Relaxed structures: amorphous Ti67Nb18Si15 oxide

A learned potential made each cell by melting and quenching, and DFT then relaxed it at 0 K.

A cell of the glass, with its volume free (Nb6O69Si5Ti22), relaxed in r2SCAN+rVV10:
102
Lattice="10.8834 0 0 0 10.8834 0 0 0 10.8834" pbc="T T T"
Si 5.12 10.119 0.024
Ti 8.265 2.643 0.067
O 1.252 9.042 0.083
O 4.108 4.99 0.176
Si 0.637 2.323 0.477
O 1.684 3.55 0.621
O 6.045 0.363 0.742
O 9.875 7.465 0.678
Ti 3.461 3.518 0.892
Ti 2.552 8.047 0.944
Ti 9.526 9.199 0.937
O 3.894 9.784 1.098
O 6.871 3.138 1.193
O 8.712 1.22 1.427
O 8.586 5.396 1.592
O 1.823 6.505 1.573
O 7.959 9.529 1.805
O 0.482 1.732 1.963
O 4.389 7.619 2.13
Ti 7.171 0.438 2.151
O 10.51 9.923 2.317
O 4.373 3.155 2.51
Ti 6.136 3.373 2.812
O 6.248 5.378 2.784
Ti 10.101 0.938 2.914
Si 7.849 5.85 2.944
O 2.13 8.773 2.957
Nb 4.154 9.556 3.107
O 5.931 10.068 3.176
O 7.683 7.407 3.282
Nb 1.23 6.181 3.381
O 10.799 7.461 3.384
O 6.772 1.814 3.48
O 3.497 5.506 3.499
Ti 4.896 6.625 3.507
O 0.145 4.692 3.58
O 3.219 0.157 3.71
O 8.413 0.09 3.766
O 2.135 2.986 3.794
Ti 0.559 9.191 3.838
O 9.446 2.364 3.919
Ti 7.898 9.112 3.946
O 0.545 0.292 4.165
O 8.264 5.042 4.319
Ti 3.585 3.792 4.488
O 4.454 8.228 4.501
Ti 2.101 1.347 4.635
O 9.567 9.065 4.82
O 5.683 3.795 4.87
Ti 10.125 3.855 5.006
O 1.854 6.622 5.089
Ti 8.169 1.46 5.173
O 3.875 2.077 5.273
O 6.892 9.086 5.412
O 5.925 6.417 5.542
O 0.46 2.629 5.721
Ti 6.965 4.998 5.844
O 1.003 9.169 5.839
O 8.422 3.217 6.017
O 3.148 4.584 6.044
O 6.608 1.191 6.147
O 9.362 0.535 6.184
O 10.436 5.225 6.21
O 2.025 0.588 6.346
Ti 5.403 8.523 6.325
Ti 5.341 2.386 6.367
Ti 10.142 9.676 6.509
O 4.357 10.055 6.453
Nb 2.544 6.231 6.899
Ti 2.607 9.793 6.868
O 3.54 7.797 6.973
Ti 0.296 1.691 7.328
O 6.331 3.765 7.311
O 8.16 5.467 7.359
O 9.499 8.223 7.425
Nb 9.943 6.388 7.634
O 0.966 6.832 7.663
O 4.391 1.989 7.906
O 6.249 8.342 7.928
O 9.886 2.812 8.039
O 10.859 10.73 7.986
Nb 8.115 3.445 8.186
O 1.694 2.172 8.331
O 3.231 5.445 8.553
O 2.334 10.254 8.622
Nb 3.264 1.252 9.105
O 7.659 1.996 9.345
O 10.184 5.786 9.366
O 5.546 6.362 9.436
Si 6.405 7.725 9.412
O 4.519 10.753 9.576
Si 4.018 6.039 9.82
O 7.901 7.246 9.828
Ti 0.669 10.32 9.809
O 8.172 4.335 9.91
O 3.329 7.415 10.335
O 9.818 10.203 10.335
O 1.297 1.034 10.529
O 5.961 8.792 10.546
O 3.817 2.194 10.64
O 10.107 2.823 10.809
Ti 8.976 6.122 10.75

A cell of the glass, with its volume free (Nb6O69Si5Ti22), relaxed in r2SCAN+rVV10:
102
Lattice="10.9217 0 0 0 10.9217 0 0 0 10.9217" pbc="T T T"
Ti 7.148 2.73 0.203
O 9.226 10.518 0.216
O 4.447 10.811 0.173
O 3.574 8.241 0.585
O 1.898 10.203 0.607
O 0.085 1.103 0.728
Nb 8.139 8.643 0.813
O 4.528 3.126 0.9
O 0.09 3.793 0.874
O 1.783 6.144 0.955
Si 3.46 9.784 0.997
O 6.767 1.232 1.135
Ti 6.979 5.577 1.234
O 6.52 9.321 1.233
O 8.288 6.844 1.449
Ti 10.636 10.1 1.352
O 5.21 6.191 1.531
Si 0.38 2.41 1.663
O 7.743 3.88 1.695
Ti 5.786 0.034 2.071
O 1.922 2.335 2.16
O 9.364 9.114 2.183
Ti 3.688 2.746 2.422
Si 1.775 6.692 2.481
O 4.059 9.927 2.499
O 0.94 8.099 2.588
O 10.331 2.166 2.938
O 4.874 1.503 3.049
O 3.243 7.044 3.134
O 0.401 10.519 3.192
O 3.818 4.282 3.31
O 6.694 5.426 3.308
O 1.163 5.531 3.403
Ti 4.696 5.924 3.363
O 6.593 10.66 3.643
Ti 7.957 4.031 3.666
O 9.585 4.706 3.841
Si 0.859 9.103 3.898
O 7.303 2.38 4.172
O 5.506 7.483 4.235
Ti 0.309 1.455 4.413
Ti 4.149 8.927 4.477
O 2.339 9.157 4.54
O 2.127 1.128 4.66
Nb 6.043 1.183 4.845
Ti 0.241 4.788 4.76
O 10.767 8.546 5.02
O 4.462 10.746 5.135
O 0.376 3.068 5.242
O 4.865 5.258 5.35
O 8.217 7.349 5.434
O 7.573 4.643 5.492
Nb 6.669 6.207 5.506
O 10.335 0.593 5.722
O 4.643 2.307 5.693
O 2.191 4.902 6.002
O 10.781 6.018 6.106
Nb 3.038 0.691 6.224
O 4.291 8.526 6.205
Ti 3.818 3.986 6.262
Ti 9.775 7.656 6.291
O 6.963 0.627 6.401
O 1.661 10.542 6.891
O 2.478 2.37 7.033
O 9.474 9.369 7.211
Ti 1.475 6.037 7.328
Ti 10.698 10.693 7.294
O 6.326 6.25 7.386
O 6.97 8.906 7.492
O 2.919 6.997 7.702
Ti 7.688 10.612 7.765
O 0.355 7.592 7.944
Ti 3.745 8.62 7.947
O 4.168 10.784 7.909
O 4.197 4.111 7.991
O 8.819 6.845 8.019
O 9.255 0.706 8.248
O 1.203 4.788 8.622
Nb 7.048 7.472 8.622
Ti 1.915 2.946 8.751
O 5.072 8.126 9.106
O 0.381 2.255 9.21
O 2.492 9.07 9.223
O 0.409 10.657 9.219
O 6.661 10.901 9.171
Ti 10.109 7.462 9.32
Ti 4.903 0.655 9.403
O 3.507 1.985 9.41
O 5.885 2.333 9.63
O 8.497 8.479 9.815
Ti 9.951 1.138 9.973
Nb 4.488 3.761 9.983
O 4.072 5.675 10.047
Si 1.293 9.611 10.066
O 10.408 5.999 10.227
O 8.731 2.393 10.368
O 2.453 3.823 10.405
O 6.667 6.973 10.537
O 6.368 4.466 10.637
O 0.143 8.651 10.743
Ti 0.966 4.976 10.754
Ti 4.76 7.095 10.768

A cell of the glass, with its volume free (Nb6O69Si5Ti22), relaxed in r2SCAN+rVV10:
102
Lattice="10.6386 0 0 0 10.6386 0 0 0 10.6386" pbc="T T T"
Nb 7.754 8.806 0.337
O 6.288 10.428 0.286
O 5.249 2.701 0.431
Ti 4.502 9.755 0.435
O 10.093 4.915 0.454
O 8.187 1.943 0.562
O 0.745 2.496 0.565
O 4.332 5.725 0.598
Ti 9.929 1.211 0.742
O 6.922 5.308 0.727
O 8.785 7.356 0.808
O 2.797 8.874 0.905
O 5.834 8 0.959
O 3.426 0.602 1.205
Ti 8.589 5.585 1.383
Ti 2.026 7.222 1.415
O 0.45 10.613 1.493
O 3.31 3.446 1.639
O 1.651 5.401 1.831
Ti 0.265 3.883 1.873
Nb 5.766 6.416 1.958
O 7.691 9.504 2.153
Ti 2.068 10.342 2.188
O 9.896 2.213 2.4
O 0.734 7.935 2.437
Ti 4.017 1.962 2.493
O 4.846 9.667 2.497
O 5.768 1.384 2.694
O 3.48 7.005 2.679
O 9.426 4.515 2.805
O 7.401 6.092 2.908
Nb 2.96 4.782 3.16
O 4.949 5.113 3.242
O 2.397 1.21 3.293
Nb 6.552 10.389 3.343
O 1.367 3.542 3.455
O 9.213 7.306 3.709
O 5.854 7.677 3.746
O 7.185 3.413 3.792
Si 10.5 8.237 3.797
O 2.429 9.325 3.783
Ti 8.937 2.897 3.892
Ti 4.119 8.474 3.902
O 10.148 9.824 3.923
O 7.99 1.031 3.983
O 4.015 3.114 4.062
Ti 7.563 7.183 4.571
Ti 5.793 4.062 4.683
Ti 1.365 1.88 4.836
O 2.392 5.565 4.781
O 7.687 9.302 4.783
O 5.232 10.192 4.887
O 10.159 1.703 4.972
Ti 9.05 10.576 5.145
O 0.562 7.976 5.268
O 9.341 4.199 5.378
O 6.609 5.617 5.407
O 3.6 8.162 5.617
O 1.728 0.305 5.679
Ti 2.075 9.13 5.893
O 1.799 3.123 6.119
O 4.492 4.564 6.203
O 8.504 7.286 6.231
Ti 2.721 4.659 6.308
O 6.454 3.171 6.422
Si 5.664 10.534 6.411
O 7.15 0.622 6.494
O 9.812 9.926 6.879
O 4.623 1.001 7.009
Ti 10.007 7.755 7.027
Nb 9.325 4.315 7.186
Si 7.258 2.069 7.284
O 5.692 9.232 7.314
O 8.828 2.447 7.382
Ti 5.961 5.061 7.357
O 1.385 8.05 7.483
O 2.938 9.819 7.636
O 10.409 5.958 7.674
O 2.391 5.625 7.821
O 5.473 6.713 7.806
O 7.758 4.95 7.918
Si 3.569 0.585 8.179
O 2.471 1.729 8.464
O 0.181 3.786 8.489
Si 5.569 8.152 8.493
O 6.708 1.823 8.772
O 5.02 4.261 8.805
O 9.612 8.253 8.754
Ti 10.076 10.007 8.8
Ti 1.111 5.483 9.028
Ti 2.277 8.528 8.978
O 6.941 8.302 9.332
O 10.35 1.253 9.38
Ti 1.084 2.467 9.371
O 4.243 8.364 9.457
O 1.107 9.731 9.532
O 4.285 0.256 9.577
O 2.259 4.1 9.877
O 1.634 6.944 10.12
Nb 4.122 4.11 10.416
O 8.991 10.165 10.413
Ti 6.593 1.573 10.544

A cell of the glass, with its volume free (Nb6O69Si5Ti22), relaxed in r2SCAN+rVV10:
102
Lattice="10.7599 0 0 0 10.7599 0 0 0 10.7599" pbc="T T T"
O 1.45 4.661 0.074
O 6.228 6.766 0.055
Si 10.639 4.196 0.225
Ti 3.133 3.833 0.31
O 0.225 8.066 0.369
O 9.697 5.513 0.504
Ti 4.555 9.406 0.526
O 4.235 5.189 0.842
Ti 9.716 0.406 0.903
O 3.861 0.288 1.054
O 8.422 1.675 1.175
Si 5.072 6.493 1.193
O 0.937 0.21 1.38
O 4.198 7.838 1.353
O 8.362 7.917 1.441
O 6.421 9.444 1.371
O 5.966 2.038 1.582
O 10.498 3.303 1.579
Ti 10.007 6.917 1.561
O 3.329 2.943 1.954
O 0.848 6.602 2.366
O 9.345 10.168 2.4
O 5.909 6.422 2.576
Ti 4.384 1.752 2.66
Ti 7.585 2.106 2.764
Ti 7.629 9.582 2.795
O 7.312 3.959 2.954
Si 10.709 2.998 3.159
O 1.2 2.023 3.268
O 9.145 6.297 3.281
O 1.729 8.963 3.276
Nb 1.488 0.121 3.387
O 7.053 0.455 3.389
O 3.281 0.508 3.547
Si 1.718 7.352 3.519
Ti 7.326 5.618 3.626
O 3.172 6.636 3.597
O 9.388 2.179 3.734
O 5.033 8.979 4.004
O 0.23 4.303 4.071
O 7.615 8.313 4.143
O 5.16 2.422 4.227
Ti 4.813 7.141 4.219
O 0.252 0.265 4.848
Ti 10.294 5.802 4.75
O 6.089 6.003 4.941
O 0.812 7.088 4.851
O 8.425 4.92 5.135
O 8.536 10.257 5.485
Ti 9.492 0.991 5.576
O 7.652 2.127 5.657
Si 7.843 8.799 5.687
Ti 4.595 9.576 5.681
O 4.088 7.711 5.859
O 2.936 10.332 5.912
Ti 5.537 2.298 6.009
O 8.799 7.706 6.405
O 5.554 0.49 6.48
Nb 8.153 3.773 6.533
O 6.424 8.945 6.454
O 10.358 5.616 6.645
O 3.996 2.569 6.946
O 9.798 2.848 6.861
O 6.348 3.7 7.06
O 2.687 5.885 7.08
O 9.972 0.549 7.368
O 1.604 1.27 7.681
Ti 3.619 7.326 7.666
O 2.04 8.482 7.699
O 4.365 9.306 7.73
Ti 2.524 10.321 7.699
Nb 9.574 6.757 7.894
O 1.385 3.55 8.012
O 8.221 5.236 8.011
O 5.309 6.408 8.198
O 7.93 9.88 8.222
Nb 6.125 10.285 8.167
Ti 0.05 2.241 8.359
Ti 3.044 2.415 8.461
O 10.3 8.516 8.482
Ti 1.939 5.218 8.565
Ti 9.703 10.259 8.827
O 3.542 0.569 8.963
O 0.388 6.349 8.987
O 6.463 1.146 9.127
O 3.401 4.253 9.184
Nb 6.685 5.752 9.163
O 8.059 7.254 9.314
O 1.084 10.156 9.341
O 2.818 6.866 9.435
O 10.135 3.506 9.624
Nb 1.316 8.148 9.633
O 10.135 1.043 9.837
O 5.802 9.257 9.824
O 6.69 4.099 10.045
O 4.47 2.545 10.233
O 2.006 2.128 10.309
O 2.919 9.204 10.421
Ti 6.161 2.373 10.482
O 8.818 9.871 10.584
Ti 2.265 0.378 10.686
Ti 7.508 8.513 10.732

A cell of the glass, with its volume free (Nb6O69Si5Ti22), relaxed in r2SCAN+rVV10:
102
Lattice="10.9398 0 0 0 10.9398 0 0 0 10.9398" pbc="T T T"
Ti 2.677 0.954 0.275
O 7.027 6.473 0.261
Ti 2.262 6.948 0.263
O 4.042 7.559 0.394
O 7.176 3.559 0.54
Ti 8.201 7.931 0.47
O 3.945 10.523 0.557
O 1.537 2.723 0.753
O 2.351 5.124 0.842
Ti 7.467 10.817 0.948
Ti 6.133 4.947 1.031
O 10.162 4.138 1.094
Ti 4.606 9.063 1.281
O 6.465 9.222 1.268
O 1.466 7.934 1.508
O 3.512 1.88 1.765
O 4.753 3.932 1.824
O 6.335 1.225 1.904
Ti 2.782 3.646 1.96
O 8.869 7.609 2.145
O 8.628 10.763 2.222
O 10.433 1.553 2.689
O 6.551 5.78 2.673
Nb 10.327 3.346 2.824
Nb 5.166 2.224 2.878
O 3.695 8.88 2.877
Ti 1.554 8.984 3.008
O 1.97 10.808 3.023
O 1.166 4.108 3.065
O 10.709 9.269 3.345
Ti 9.616 0.167 3.827
O 3.347 3.453 3.791
O 8.792 3.853 3.778
Ti 9.377 7.997 3.834
O 4.387 0.849 3.908
Ti 6.216 6.467 4.225
Si 2.855 0.451 4.253
O 5.932 3.166 4.346
O 4.368 6.407 4.333
O 5.855 8.407 4.359
O 1.96 7.917 4.491
Ti 3.895 8.098 4.631
O 8.567 9.591 4.632
O 8.573 1.362 4.681
O 10.51 6.881 4.749
O 10.881 3.043 4.924
Ti 1.871 3.64 4.853
O 7.96 7.163 4.942
O 2.091 1.641 5.055
O 10.868 0.168 5.262
O 2.013 5.358 5.444
O 3.096 10.238 5.371
Nb 8.956 3.043 5.589
Ti 7.034 9.175 5.579
O 6.543 5.326 5.702
Si 6.023 3.776 5.854
Ti 1 6.774 5.852
O 6.009 10.501 6.236
Ti 0.642 1.318 6.38
O 9.175 4.856 6.375
O 4.128 8.351 6.447
O 7.264 2.94 6.499
Ti 8.217 6.307 6.715
O 4.718 3.778 6.778
Ti 4.279 10.499 6.819
O 1.51 3.172 6.868
O 9.848 1.978 7.06
O 7.38 8.282 7.131
O 1.446 8.007 7.169
O 4.008 1.312 7.254
O 9.577 7.381 7.627
O 0.705 5.714 7.688
O 1.086 0.349 7.864
Si 1.311 4.239 8.081
Ti 3.14 8.189 8.067
O 8.384 10.613 8.065
O 7.156 5.786 8.213
Nb 4.076 2.827 8.372
O 3.719 9.837 8.444
Ti 8.922 1.396 8.635
O 4.383 6.94 8.577
O 2.827 4.282 8.724
Nb 8.545 8.864 8.701
Ti 0.195 7.265 8.944
O 10.65 9.29 8.969
O 8.293 3.059 9.095
O 5.689 2.779 9.307
O 0.36 3.624 9.256
Si 0.443 10.732 9.27
Nb 5.979 6.531 9.418
O 1.941 7.893 9.585
O 6.898 8.28 9.589
O 10.254 0.919 9.668
O 3.227 1.761 9.761
Si 7.103 2.682 10.123
O 9.405 7.434 10.085
O 7.464 1.108 10.348
O 0.615 6.071 10.334
O 5.165 5.132 10.406
O 1.403 10.732 10.562
O 8.527 9.683 10.702
Ti 0.67 4.225 10.936

A cell of the glass, with its volume free (Nb6O69Si5Ti22), relaxed in r2SCAN+rVV10:
102
Lattice="10.7402 0 0 0 10.7402 0 0 0 10.7402" pbc="T T T"
Ti 3.679 7.809 0.031
Ti 8.101 2.465 0.084
Ti 4.076 4.624 0.21
O 9.92 2.354 0.358
O 8.075 0.443 0.593
O 0.369 7.357 0.557
O 3.017 3.272 0.67
O 0.175 4.675 0.699
O 6.297 2.353 0.869
O 7.25 8.64 0.943
Si 8.497 9.679 1.069
O 2.169 0.505 1.172
O 8.32 3.942 1.346
Ti 6.675 4.592 1.813
O 4.01 8.103 1.776
O 4.732 5.079 1.983
Ti 0.62 6.137 2.005
Ti 10.168 3.241 2.08
O 2.341 5.869 2.109
O 5.472 10.374 2.361
Nb 5.732 1.537 2.49
O 9.216 9.497 2.466
O 3.991 1.805 2.62
O 1.056 2.542 2.62
O 7.284 6.08 2.593
Ti 2.099 1.12 2.944
O 9.092 2.325 3.231
O 6.532 3.316 3.234
O 10.488 4.812 3.23
O 0.335 7.543 3.24
Nb 4.459 9.08 3.334
Ti 3.59 5.543 3.545
O 0.581 0.131 3.57
O 2.867 9.995 3.613
Nb 10.541 9.245 3.836
O 3.551 3.842 4.077
O 6.076 8.302 4.052
O 6.686 1.09 4.228
Ti 6.771 6.685 4.221
O 3.457 7.426 4.346
Ti 7.852 2.664 4.554
O 1.889 5.539 4.686
O 2.696 1.369 4.81
O 5.336 5.681 4.766
Ti 0.192 4.496 5.096
O 8.206 6.732 5.302
O 1.266 8.863 5.314
O 9.412 9.409 5.288
O 4.594 10.251 5.342
O 9.455 3.558 5.542
Ti 2.038 7.143 5.536
Ti 3.19 2.953 5.615
O 7.175 4.06 5.634
Ti 2.355 10.401 5.663
O 1.304 3.277 6.013
Nb 6.047 0.41 6.058
O 5.024 2.451 6.111
O 10.612 6.08 6.099
O 7.842 1.711 6.304
Ti 5.635 4.654 6.443
O 7.175 9.657 6.412
O 0.928 0.589 6.473
Si 9.094 6.422 6.614
O 3.773 4.53 6.71
Si 8.727 9.316 6.741
O 2.707 6.895 7.173
Ti 8.315 3.17 7.335
O 2.857 9.735 7.297
O 9.065 7.855 7.425
O 2.963 2.112 7.497
O 8.462 5.232 7.509
Ti 1.056 1.972 7.586
O 5.9 5.947 7.734
O 5.636 0.75 7.831
O 9.316 10.372 7.815
O 10.119 2.865 7.97
O 6.43 3.537 8.021
Ti 4.717 2.345 8.166
Ti 2.972 5.387 8.239
O 1.388 4.747 8.377
O 0.796 8.58 8.697
Si 2.014 9.66 8.682
O 1.511 0.434 9.053
O 7.948 1.701 9.077
Ti 7.047 5.309 9.051
O 4.114 3.987 9.168
O 10.267 5.994 9.242
O 7.011 9.485 9.203
Ti 8.344 10.682 9.305
O 1.224 2.733 9.582
O 8.514 4.013 9.585
Nb 10.556 4.16 9.623
O 7.789 6.938 9.716
Ti 10.332 7.726 9.749
O 4.166 1.386 9.758
O 2.971 9.195 9.923
O 5.317 7.702 10.106
O 3.159 6.111 10.151
Si 6.843 8.18 10.171
O 9.405 9.351 10.446
Nb 2.507 1.637 10.485
O 6.096 4.879 10.637
